Relaxed surfaces of SmRh2Ge2 (P4/nmm)

Miller indices refer to the conventional cell with roughly a = 4.2 Å, c = 10.1 Å. A slab's termination, or an adsorbate's site, needn't be the most stable one. Unless it was free, the lattice is the bulk crystal's, which may come from another functional.

A (112) slab (12 Ge, 12 Rh and 6 Sm atoms), relaxed in RPBE:
30
Lattice="6.0593 0 0 0 11.8149 0 0 0 21.9332" pbc="T T F"
Ge 0 10.77 7.931
Ge 1.749 2.908 8.028
Ge 4.31 2.908 8.028
Rh 0 4.626 8.031
Sm 3.03 5.923 8.543
Sm 3.03 11.736 8.527
Rh 1.459 8.907 8.557
Rh 4.601 8.907 8.557
Rh 0 1.253 8.856
Ge 0 6.923 8.875
Rh 3.03 3.06 10.306
Ge 3.03 9.11 10.386
Sm 0 4.208 10.824
Ge 1.434 1.246 10.967
Ge 4.625 1.246 10.967
Rh 1.487 7.154 10.967
Rh 4.572 7.154 10.967
Sm 0 10.099 11.11
Ge 3.03 5.197 11.548
Rh 3.03 11.247 11.627
Rh 0 1.239 13.077
Ge 0 7.385 13.058
Sm 3.03 2.571 13.406
Rh 1.459 5.4 13.377
Rh 4.601 5.4 13.377
Sm 3.03 8.385 13.391
Rh 0 9.681 13.902
Ge 1.749 11.399 13.906
Ge 4.31 11.399 13.906
Ge 0 3.538 14.003

A (112) slab with O added as an adsorbate (12 Ge, 1 O, 12 Rh and 6 Sm atoms), relaxed in RPBE with the first 18 atoms held:
31
Lattice="6.0593 0 0 0 11.8149 0 0 0 21.9332" pbc="T T F"
Ge 0 10.77 6.681
Ge 1.749 2.908 6.778
Ge 4.31 2.908 6.778
Rh 0 4.626 6.781
Sm 3.03 5.923 7.293
Rh 1.459 8.907 7.307
Rh 4.601 8.907 7.307
Sm 3.03 11.736 7.277
Rh 0 1.253 7.606
Ge 0 6.923 7.625
Rh 3.03 3.06 9.056
Ge 3.03 9.11 9.136
Sm 0 4.208 9.574
Ge 1.434 1.246 9.717
Ge 4.625 1.246 9.717
Rh 1.487 7.154 9.717
Rh 4.572 7.154 9.717
Sm 0 10.099 9.86
Ge 3.01 5.197 10.304
Rh 3.249 11.189 10.573
Ge 6.013 7.466 11.814
Rh 5.761 1.093 11.869
Rh 4.605 5.445 12.097
Rh 1.438 5.489 12.137
Sm 2.923 8.283 12.139
Sm 2.76 2.565 12.286
Ge 1.578 11.349 12.473
Rh 5.748 9.813 12.56
Ge 5.73 3.399 12.809
Ge 4.049 11.52 13.147
O 1.348 3.834 13.504

A (112) slab with O added as an adsorbate (12 Ge, 1 O, 12 Rh and 6 Sm atoms), relaxed in RPBE with the first 18 atoms held:
31
Lattice="6.0593 0 0 0 11.8149 0 0 0 21.9332" pbc="T T F"
Ge 0 10.77 6.681
Ge 1.749 2.908 6.778
Ge 4.31 2.908 6.778
Rh 0 4.626 6.781
Sm 3.03 5.923 7.293
Rh 1.459 8.907 7.307
Rh 4.601 8.907 7.307
Sm 3.03 11.736 7.277
Rh 0 1.253 7.606
Ge 0 6.923 7.625
Rh 3.03 3.06 9.056
Ge 3.03 9.11 9.136
Sm 0 4.208 9.574
Ge 1.434 1.246 9.717
Ge 4.625 1.246 9.717
Rh 1.487 7.154 9.717
Rh 4.572 7.154 9.717
Sm 0 10.099 9.86
Ge 3.029 5.184 10.301
Rh 3.032 11.229 10.512
Rh 6.057 1.321 11.774
Ge 0 7.337 11.792
Rh 1.47 5.388 12.135
Rh 4.588 5.389 12.135
Sm 3.029 8.331 12.131
Sm 3.028 2.477 12.277
Ge 1.615 11.395 12.609
Ge 4.443 11.396 12.615
Rh 6.058 9.589 12.737
Ge 6.058 3.561 12.82
O 3.027 0.501 13.629

A (112) slab (12 Ge, 12 Rh and 6 Sm atoms), relaxed in RPBE with the first 18 atoms held:
30
Lattice="6.0593 0 0 0 11.8149 0 0 0 21.9332" pbc="T T F"
Ge 0 10.77 6.681
Ge 1.749 2.908 6.778
Ge 4.31 2.908 6.778
Rh 0 4.626 6.781
Sm 3.03 5.923 7.293
Rh 1.459 8.907 7.307
Rh 4.601 8.907 7.307
Sm 3.03 11.736 7.277
Rh 0 1.253 7.606
Ge 0 6.923 7.625
Rh 3.03 3.06 9.056
Ge 3.03 9.11 9.136
Sm 0 4.208 9.574
Ge 1.434 1.246 9.717
Ge 4.625 1.246 9.717
Rh 1.487 7.154 9.717
Rh 4.572 7.154 9.717
Sm 0 10.099 9.86
Ge 2.992 5.204 10.309
Rh 3.244 11.19 10.567
Ge 5.995 7.452 11.838
Rh 5.787 1.156 11.873
Rh 1.344 5.393 12.106
Rh 4.535 5.443 12.135
Sm 2.936 8.306 12.149
Sm 2.867 2.607 12.187
Ge 1.569 11.371 12.457
Rh 5.717 9.842 12.564
Ge 5.91 3.515 12.73
Ge 4.053 11.578 13.126

A (112) slab with CO added as an adsorbate (1 C, 12 Ge, 1 O, 12 Rh and 6 Sm atoms), relaxed in RPBE with the first 18 atoms held:
32
Lattice="6.0593 0 0 0 11.8149 0 0 0 21.9332" pbc="T T F"
Ge 0 10.77 6.681
Ge 1.749 2.908 6.778
Ge 4.31 2.908 6.778
Rh 0 4.626 6.781
Sm 3.03 5.923 7.293
Rh 1.459 8.907 7.307
Rh 4.601 8.907 7.307
Sm 3.03 11.736 7.277
Rh 0 1.253 7.606
Ge 0 6.923 7.625
Rh 3.03 3.06 9.056
Ge 3.03 9.11 9.136
Sm 0 4.208 9.574
Ge 1.434 1.246 9.717
Ge 4.625 1.246 9.717
Rh 1.487 7.154 9.717
Rh 4.572 7.154 9.717
Sm 0 10.099 9.86
Ge 3.03 5.226 10.272
Rh 3.03 11.25 10.367
Rh 0 1.413 11.797
Ge 0 7.447 11.809
Sm 3.029 2.588 12.16
Sm 3.029 8.556 12.153
Rh 1.575 5.507 12.286
Rh 4.485 5.507 12.286
Ge 1.704 11.498 12.598
Ge 4.355 11.498 12.6
Rh 0 9.722 12.672
Ge 0 3.642 12.754
C 3.029 5.484 13.719
O 3.031 5.58 14.907

A (112) slab with CO added as an adsorbate (1 C, 12 Ge, 1 O, 12 Rh and 6 Sm atoms), relaxed in RPBE with the first 18 atoms held:
32
Lattice="6.0593 0 0 0 11.8149 0 0 0 21.9332" pbc="T T F"
Ge 0 10.77 6.681
Ge 1.749 2.908 6.778
Ge 4.31 2.908 6.778
Rh 0 4.626 6.781
Sm 3.03 5.923 7.293
Rh 1.459 8.907 7.307
Rh 4.601 8.907 7.307
Sm 3.03 11.736 7.277
Rh 0 1.253 7.606
Ge 0 6.923 7.625
Rh 3.03 3.06 9.056
Ge 3.03 9.11 9.136
Sm 0 4.208 9.574
Ge 1.434 1.246 9.717
Ge 4.625 1.246 9.717
Rh 1.487 7.154 9.717
Rh 4.572 7.154 9.717
Sm 0 10.099 9.86
Ge 3.036 5.213 10.28
Rh 2.981 11.206 10.553
Rh 0.064 1.373 11.78
Ge 0.006 7.371 11.758
Sm 3.059 2.646 12.142
Rh 1.495 5.438 12.133
Rh 4.592 5.418 12.126
Sm 3.041 8.447 12.225
Ge 4.617 11.309 12.45
Ge 1.402 11.185 12.577
Ge 0.027 3.618 12.814
Rh 5.909 9.332 13.221
C 5.518 8.721 14.975
O 5.299 8.384 16.067

A (112) slab with CO added as an adsorbate (1 C, 12 Ge, 1 O, 12 Rh and 6 Sm atoms), relaxed in RPBE with the first 18 atoms held:
32
Lattice="6.0593 0 0 0 11.8149 0 0 0 21.9332" pbc="T T F"
Ge 0 10.77 6.681
Ge 1.749 2.908 6.778
Ge 4.31 2.908 6.778
Rh 0 4.626 6.781
Sm 3.03 5.923 7.293
Rh 1.459 8.907 7.307
Rh 4.601 8.907 7.307
Sm 3.03 11.736 7.277
Rh 0 1.253 7.606
Ge 0 6.923 7.625
Rh 3.03 3.06 9.056
Ge 3.03 9.11 9.136
Sm 0 4.208 9.574
Ge 1.434 1.246 9.717
Ge 4.625 1.246 9.717
Rh 1.487 7.154 9.717
Rh 4.572 7.154 9.717
Sm 0 10.099 9.86
Ge 3 5.222 10.264
Rh 3.229 11.215 10.557
Ge 5.984 7.53 11.843
Rh 5.794 1.239 11.867
Sm 2.867 2.628 12.19
Rh 1.42 5.48 12.228
Rh 4.441 5.539 12.263
Sm 2.9 8.489 12.259
Ge 1.565 11.458 12.461
Rh 5.722 9.913 12.552
Ge 5.919 3.578 12.696
Ge 4.057 11.651 13.104
C 2.908 6.04 13.479
O 2.898 6.762 14.458

A (112) slab with CO added as an adsorbate (1 C, 12 Ge, 1 O, 12 Rh and 6 Sm atoms), relaxed in RPBE with the first 18 atoms held:
32
Lattice="6.0593 0 0 0 11.8149 0 0 0 21.9332" pbc="T T F"
Ge 0 10.77 6.681
Ge 1.749 2.908 6.778
Ge 4.31 2.908 6.778
Rh 0 4.626 6.781
Sm 3.03 5.923 7.293
Rh 1.459 8.907 7.307
Rh 4.601 8.907 7.307
Sm 3.03 11.736 7.277
Rh 0 1.253 7.606
Ge 0 6.923 7.625
Rh 3.03 3.06 9.056
Ge 3.03 9.11 9.136
Sm 0 4.208 9.574
Ge 1.434 1.246 9.717
Ge 4.625 1.246 9.717
Rh 1.487 7.154 9.717
Rh 4.572 7.154 9.717
Sm 0 10.099 9.86
Ge 3.013 5.213 10.317
Rh 3.229 11.201 10.559
Rh 5.807 1.221 11.863
Ge 5.983 7.542 11.861
Rh 1.323 5.461 12.107
Sm 2.866 2.638 12.162
Sm 2.924 8.392 12.157
Rh 4.444 5.586 12.359
Ge 1.573 11.432 12.451
Ge 5.937 3.561 12.645
Rh 5.717 9.925 12.57
Ge 4.048 11.652 13.111
C 3.857 5.814 14.125
O 3.528 5.921 15.243
